Relaxed crystal structures

TaIr4Sb (I4/mmm), relaxed in r2SCAN:
{"group": "I4/mmm", "cell": {"a": 3.925, "c": 27.935}, "sites": [["Ir", "4c", 0, 0.5, 0], ["Ta", "4e", 0, 0, 0.0686], ["Ir", "4e", 0, 0, 0.4292], ["Ir", "8g", 0, 0.5, 0.1363], ["Sb", "4e", 0, 0, 0.2014]]}

TaIr4Sn (I4/mmm), relaxed in r2SCAN:
{"group": "I4/mmm", "cell": {"a": 3.918, "c": 27.505}, "sites": [["Ir", "4c", 0, 0.5, 0], ["Ta", "4e", 0, 0, 0.0703], ["Ir", "4e", 0, 0, 0.4282], ["Ir", "8g", 0, 0.5, 0.1384], ["Sn", "4e", 0, 0, 0.2068]]}

TaIr4Ge (I4/mmm), relaxed in r2SCAN:
{"group": "I4/mmm", "cell": {"a": 3.951, "c": 22.526}, "sites": [["Ir", "4c", 0, 0.5, 0], ["Ta", "4e", 0, 0, 0.0864], ["Ir", "4e", 0, 0, 0.4155], ["Ir", "8g", 0, 0.5, 0.171], ["Ge", "4e", 0, 0, 0.2544]]}

TaIr4Ge (P21/m), relaxed in r2SCAN:
{"group": "P2_1/m", "cell": {"a": 5.632, "b": 5.546, "c": 11.542, "beta": 97.15}, "sites": [["Ir", "2a", 0, 0, 0], ["Ir", "2b", 0.5, 0, 0], ["Ta", "2e", 0.2922, 0.25, 0.1703], ["Ta", "2e", 0.7928, 0.75, 0.1689], ["Ir", "2e", 0.7949, 0.25, 0.1682], ["Ir", "2e", 0.2941, 0.75, 0.1673], ["Ir", "4f", 0.0838, -0.0009, 0.3346], ["Ir", "4f", 0.5853, -0.0014, 0.334], ["Ge", "2e", 0.3726, 0.25, 0.4783], ["Ge", "2e", 0.8693, 0.25, 0.475]]}

TaIr4Si (P21/m), relaxed in r2SCAN:
{"group": "P2_1/m", "cell": {"a": 5.611, "b": 5.514, "c": 11.385, "beta": 97.29}, "sites": [["Ir", "2a", 0, 0, 0], ["Ir", "2b", 0.5, 0, 0], ["Ta", "2e", 0.2939, 0.25, 0.1738], ["Ta", "2e", 0.7935, 0.75, 0.1703], ["Ir", "2e", 0.7955, 0.25, 0.171], ["Ir", "2e", 0.2953, 0.75, 0.1701], ["Ir", "4f", 0.086, -0.0015, 0.3427], ["Ir", "4f", 0.5881, -0.0026, 0.3428], ["Si", "2e", 0.3731, 0.25, 0.4746], ["Si", "2e", 0.8696, 0.25, 0.473]]}

TaIr3Pd2 (P-3m1), relaxed in r2SCAN:
{"group": "P-3m1", "cell": {"a": 5.523, "c": 13.502}, "sites": [["Ta", "2d", "1/3", "2/3", 0.0881], ["Ir", "6i", 0.8346, 0.1654, 0.0831], ["Ta", "2c", 0, 0, 0.2484], ["Ir", "6i", 0.5009, 0.4991, 0.2459], ["Pd", "2d", "2/3", "1/3", 0.4172], ["Pd", "6i", 0.1668, 0.8332, 0.4136]]}

TaIr3Au2 (P-3m1), relaxed in r2SCAN:
{"group": "P-3m1", "cell": {"a": 5.584, "c": 13.941}, "sites": [["Ta", "2d", "1/3", "2/3", 0.0868], ["Ir", "6i", 0.834, 0.166, 0.0801], ["Ta", "2c", 0, 0, 0.234], ["Ir", "6i", 0.4994, 0.5006, 0.2371], ["Au", "2d", "2/3", "1/3", 0.4145], ["Au", "6i", 0.1662, 0.8338, 0.4081]]}

TaIr3PtAu (C2/m), relaxed in r2SCAN:
{"group": "C2/m", "cell": {"a": 9.608, "b": 5.557, "c": 13.795, "beta": 89.42}, "sites": [["Ta", "4i", 0.3329, 0, 0.0854], ["Ir", "4i", 0.8342, 0, 0.0816], ["Ir", "8j", 0.5821, 0.2518, 0.0812], ["Ta", "4i", -0.0038, 0, 0.2436], ["Ir", "4i", 0.4963, 0, 0.2398], ["Ir", "8j", 0.2485, 0.2496, 0.2391], ["Au", "4i", 0.6659, 0, 0.4174], ["Au", "4i", 0.1663, 0, 0.4135], ["Pt", "8j", 0.9182, 0.2488, 0.4055]]}

LiTaIr3 (R-3m), relaxed in r2SCAN:
{"group": "R-3m", "cell": {"a": 5.491, "c": 34.085}, "sites": [["Li", "3a", 0, 0, 0], ["Li", "9e", 0.5, 0, 0], ["Ta", "6c", 0, 0, 0.4067], ["Ir", "18h", 0.8335, 0.1665, 0.0666], ["Ta", "6c", 0, 0, 0.2053], ["Ir", "18h", 0.1652, 0.8348, 0.1345]]}

Ta2Ir8Si (P4/mmm), relaxed in r2SCAN:
{"group": "P4/mmm", "cell": {"a": 3.937, "c": 10.518}, "sites": [["Ir", "2f", 0, 0.5, 0], ["Ta", "2g", 0, 0, 0.1898], ["Ir", "2h", 0.5, 0.5, 0.1812], ["Ir", "4i", 0, 0.5, 0.3635], ["Si", "1d", 0.5, 0.5, 0.5]]}

TaIr4Ge (Cmmm), relaxed in r2SCAN:
{"group": "Cmmm", "cell": {"a": 3.988, "b": 24.207, "c": 3.923}, "sites": [["Ir", "2b", 0.5, 0, 0], ["Ir", "2d", 0, 0, 0.5], ["Ta", "4i", 0, 0.082, 0], ["Ir", "4j", 0, 0.4214, 0.5], ["Ir", "4i", 0, 0.3441, 0], ["Ir", "4j", 0, 0.1579, 0.5], ["Ge", "4j", 0, 0.2822, 0.5]]}

TaIr4Ge (Cm), relaxed in r2SCAN:
{"group": "Cm", "cell": {"a": 5.613, "b": 5.561, "c": 11.575, "beta": 97.26}, "sites": [["Ir", "4b", 0.25, 0.2501, 0], ["Ta", "2a", 0.0426, 0, 0.1644], ["Ir", "2a", 0.5442, 0, 0.1658], ["Ir", "4b", 0.3364, 0.2504, 0.3353], ["Ge", "2a", 0.1293, 0, 0.4855], ["Ge", "2a", 0.6235, 0, 0.4808], ["Ir", "4b", 0.1645, 0.2501, 0.6683], ["Ta", "2a", 0.9559, 0, 0.8262], ["Ir", "2a", 0.4547, 0, 0.8309]]}

Ta3Ir12Ge2 (Cm), relaxed in r2SCAN:
{"group": "Cm", "cell": {"a": 5.588, "b": 5.57, "c": 32.912, "beta": 92.5}, "sites": [["Ir", "4b", 0.25, 0.2499, 0], ["Ta", "2a", 0.0156, 0, 0.0607], ["Ir", "2a", 0.5149, 0, 0.0579], ["Ir", "4b", 0.2797, 0.25, 0.1155], ["Ge", "2a", 0.5417, 0, 0.1626], ["Ir", "4b", 0.3038, 0.2501, 0.2098], ["Ta", "2a", 0.0678, 0, 0.2638], ["Ir", "2a", 0.5686, 0, 0.2677], ["Ir", "4b", 0.3339, 0.25, 0.326], ["Ta", "2a", 0.0983, 0, 0.3832], ["Ir", "2a", 0.5996, 0, 0.3843], ["Ir", "4b", 0.363, 0.2505, 0.4433], ["Ge", "2a", 0.1291, 0, 0.4956], ["Ge", "2a", 0.6244, 0, 0.4942], ["Ir", "4b", 0.137, 0.2499, 0.5593], ["Ta", "2a", 0.9017, 0, 0.6157], ["Ir", "2a", 0.3996, 0, 0.616], ["Ir", "4b", 0.166, 0.2501, 0.6748], ["Ir", "2a", 0.4313, 0, 0.7326], ["Ta", "2a", 0.9321, 0, 0.7359], ["Ir", "4b", 0.1962, 0.2499, 0.7904], ["Ge", "2a", 0.4583, 0, 0.8375], ["Ir", "4b", 0.2204, 0.25, 0.8845], ["Ta", "2a", 0.9845, 0, 0.9393], ["Ir", "2a", 0.4852, 0, 0.9421]]}

TaIr4Ge (C222), relaxed in r2SCAN:
{"group": "C222", "cell": {"a": 3.953, "b": 23.405, "c": 3.95}, "sites": [["Ta", "4g", 0, 0.4167, 0], ["Ir", "2a", 0, 0, 0], ["Ir", "2c", 0.5, 0, 0.5], ["Ir", "4g", 0, 0.1625, 0], ["Ir", "4h", 0, 0.0828, 0.5], ["Ir", "4h", 0, 0.3381, 0.5], ["Ge", "4k", 0.25, 0.25, 0.7451]]}

Ta3Ir12Ge2 (C222), relaxed in r2SCAN:
{"group": "C222", "cell": {"a": 3.946, "b": 66.208, "c": 3.944}, "sites": [["Ir", "2a", 0, 0, 0], ["Ir", "2c", 0.5, 0, 0.5], ["Ta", "4g", 0, 0.4698, 0], ["Ir", "4h", 0, 0.0288, 0.5], ["Ir", "4g", 0, 0.0574, 0], ["Ir", "4h", 0, 0.4426, 0.5], ["Ge", "4h", 0, 0.0807, 0.5], ["Ir", "4g", 0, 0.1041, 0], ["Ir", "4h", 0, 0.3959, 0.5], ["Ta", "4g", 0, 0.3689, 0], ["Ir", "4h", 0, 0.1328, 0.5], ["Ir", "4g", 0, 0.1615, 0], ["Ir", "4h", 0, 0.3385, 0.5], ["Ta", "4g", 0, 0.3092, 0], ["Ir", "4h", 0, 0.1909, 0.5], ["Ir", "4g", 0, 0.2191, 0], ["Ir", "4h", 0, 0.2811, 0.5], ["Ge", "4k", 0.25, 0.25, 0.7453]]}

Ta3Ir12Ge2 (C222), relaxed in PBEsol:
{"group": "C222", "cell": {"a": 3.928, "b": 66.067, "c": 3.926}, "sites": [["Ir", "2a", 0, 0, 0], ["Ir", "2c", 0.5, 0, 0.5], ["Ta", "4g", 0, 0.4699, 0], ["Ir", "4h", 0, 0.0287, 0.5], ["Ir", "4g", 0, 0.0573, 0], ["Ir", "4h", 0, 0.4427, 0.5], ["Ge", "4h", 0, 0.0807, 0.5], ["Ir", "4g", 0, 0.1041, 0], ["Ir", "4h", 0, 0.3959, 0.5], ["Ta", "4g", 0, 0.3688, 0], ["Ir", "4h", 0, 0.1328, 0.5], ["Ir", "4g", 0, 0.1614, 0], ["Ir", "4h", 0, 0.3386, 0.5], ["Ta", "4g", 0, 0.3093, 0], ["Ir", "4h", 0, 0.1908, 0.5], ["Ir", "4g", 0, 0.2189, 0], ["Ir", "4h", 0, 0.2812, 0.5], ["Ge", "4k", 0.25, 0.25, 0.7465]]}

Ta3Ir12As2 (C222), relaxed in r2SCAN:
{"group": "C222", "cell": {"a": 3.947, "b": 66.287, "c": 3.944}, "sites": [["Ir", "2a", 0, 0, 0], ["Ir", "2c", 0.5, 0, 0.5], ["Ta", "4g", 0, 0.47, 0], ["Ir", "4h", 0, 0.0287, 0.5], ["Ir", "4g", 0, 0.0574, 0], ["Ir", "4h", 0, 0.4426, 0.5], ["As", "4h", 0, 0.0808, 0.5], ["Ir", "4g", 0, 0.1043, 0], ["Ir", "4h", 0, 0.3957, 0.5], ["Ta", "4g", 0, 0.3685, 0], ["Ir", "4h", 0, 0.1331, 0.5], ["Ir", "4g", 0, 0.1619, 0], ["Ir", "4h", 0, 0.3381, 0.5], ["Ta", "4g", 0, 0.3092, 0], ["Ir", "4h", 0, 0.1909, 0.5], ["Ir", "4g", 0, 0.2201, 0], ["Ir", "4h", 0, 0.2803, 0.5], ["As", "4k", 0.25, 0.25, 0.7417]]}

Ta3Ir12Ge2 (P21/m), relaxed in r2SCAN:
{"group": "P2_1/m", "cell": {"a": 5.595, "b": 5.566, "c": 32.873, "beta": 92.47}, "sites": [["Ir", "2a", 0, 0, 0], ["Ir", "2b", 0.5, 0, 0], ["Ta", "2e", 0.2653, 0.25, 0.0608], ["Ta", "2e", 0.7653, 0.75, 0.0608], ["Ir", "2e", 0.765, 0.25, 0.0579], ["Ir", "2e", 0.265, 0.75, 0.058], ["Ir", "4f", 0.0292, 0, 0.1156], ["Ir", "4f", 0.5292, 0.0001, 0.1156], ["Ge", "2e", 0.7914, 0.25, 0.1627], ["Ge", "2e", 0.2914, 0.75, 0.1627], ["Ir", "4f", 0.0535, 0, 0.2099], ["Ir", "4f", 0.5535, -0.0001, 0.2099], ["Ta", "2e", 0.3173, 0.25, 0.264], ["Ta", "2e", 0.8173, 0.75, 0.2642], ["Ir", "2e", 0.8179, 0.25, 0.2678], ["Ir", "2e", 0.3178, 0.75, 0.2677], ["Ir", "4f", 0.0834, 0.0001, 0.3259], ["Ir", "4f", 0.5828, 0.0004, 0.3259], ["Ta", "2e", 0.3467, 0.25, 0.3845], ["Ta", "2e", 0.8474, 0.75, 0.3838], ["Ir", "2e", 0.8493, 0.25, 0.3846], ["Ir", "2e", 0.349, 0.75, 0.3843], ["Ir", "4f", 0.1108, -0.0014, 0.4424], ["Ir", "4f", 0.6124, -0.0018, 0.4423], ["Ge", "2e", 0.3753, 0.25, 0.4923], ["Ge", "2e", 0.8728, 0.25, 0.4914]]}

Ta3Ir12Ge2 (Amm2), relaxed in r2SCAN:
{"group": "Amm2", "cell": {"a": 3.961, "b": 3.949, "c": 66.387}, "sites": [["Ir", "2b", 0.5, 0, 0.0001], ["Ir", "2a", 0, 0, 0.5], ["Ta", "2a", 0, 0, 0.0284], ["Ir", "2b", 0.5, 0, 0.5281], ["Ir", "2b", 0.5, 0, 0.0564], ["Ir", "2a", 0, 0, 0.5565], ["Ge", "2b", 0.5, 0, 0.5795], ["Ir", "2b", 0.5, 0, 0.1028], ["Ir", "2a", 0, 0, 0.6028], ["Ta", "2a", 0, 0, 0.1298], ["Ir", "2b", 0.5, 0, 0.6312], ["Ir", "2b", 0.5, 0, 0.1598], ["Ir", "2a", 0, 0, 0.6598], ["Ta", "2a", 0, 0, 0.1898], ["Ir", "2b", 0.5, 0, 0.6885], ["Ir", "2b", 0.5, 0, 0.2169], ["Ir", "2a", 0, 0, 0.7169], ["Ge", "2b", 0.5, 0, 0.7401], ["Ir", "2b", 0.5, 0, 0.2631], ["Ir", "2a", 0, 0, 0.7631], ["Ta", "2a", 0, 0, 0.2914], ["Ir", "2b", 0.5, 0, 0.7913], ["Ir", "2b", 0.5, 0, 0.3196], ["Ir", "2a", 0, 0, 0.8195], ["Ge", "2b", 0.5, 0, 0.8427], ["Ir", "2b", 0.5, 0, 0.366], ["Ir", "2a", 0, 0, 0.8661], ["Ta", "2a", 0, 0, 0.3925], ["Ir", "2b", 0.5, 0, 0.8946], ["Ir", "2b", 0.5, 0, 0.4239], ["Ir", "2a", 0, 0, 0.9241], ["Ta", "2a", 0, 0, 0.4509], ["Ir", "2b", 0.5, 0, 0.9526], ["Ge", "2b", 0.5, 0, 0.4777]]}

TaIr3Pd2 (P-3m1), relaxed in r2SCAN:
{"group": "P-3m1", "cell": {"a": 5.521, "c": 20.243}, "sites": [["Ta", "2d", "1/3", "2/3", 0.0547], ["Ir", "6i", 0.8333, 0.1667, 0.0556], ["Ta", "2c", 0, 0, 0.1687], ["Ir", "6i", 0.5008, 0.4992, 0.1666], ["Ta", "2d", "2/3", "1/3", 0.2772], ["Ir", "6i", 0.166, 0.834, 0.2753], ["Pd", "2d", "1/3", "2/3", 0.3901], ["Pd", "6i", 0.8332, 0.1668, 0.3858], ["Pd", "1b", 0, 0, 0.5], ["Pd", "3f", 0.5, 0, 0.5]]}

TaIr3Pd2 (P4mm), relaxed in r2SCAN:
{"group": "P4mm", "cell": {"a": 3.9, "c": 11.728}, "sites": [["Ir", "2c", 0.5, 0, 0], ["Ta", "1a", 0, 0, 0.1555], ["Ir", "1b", 0.5, 0.5, 0.1617], ["Ir", "2c", 0.5, 0, 0.3277], ["Ta", "1a", 0, 0, 0.4899], ["Ir", "1b", 0.5, 0.5, 0.4924], ["Pd", "2c", 0.5, 0, 0.6562], ["Pd", "1a", 0, 0, 0.8289], ["Pd", "1b", 0.5, 0.5, 0.8319]]}
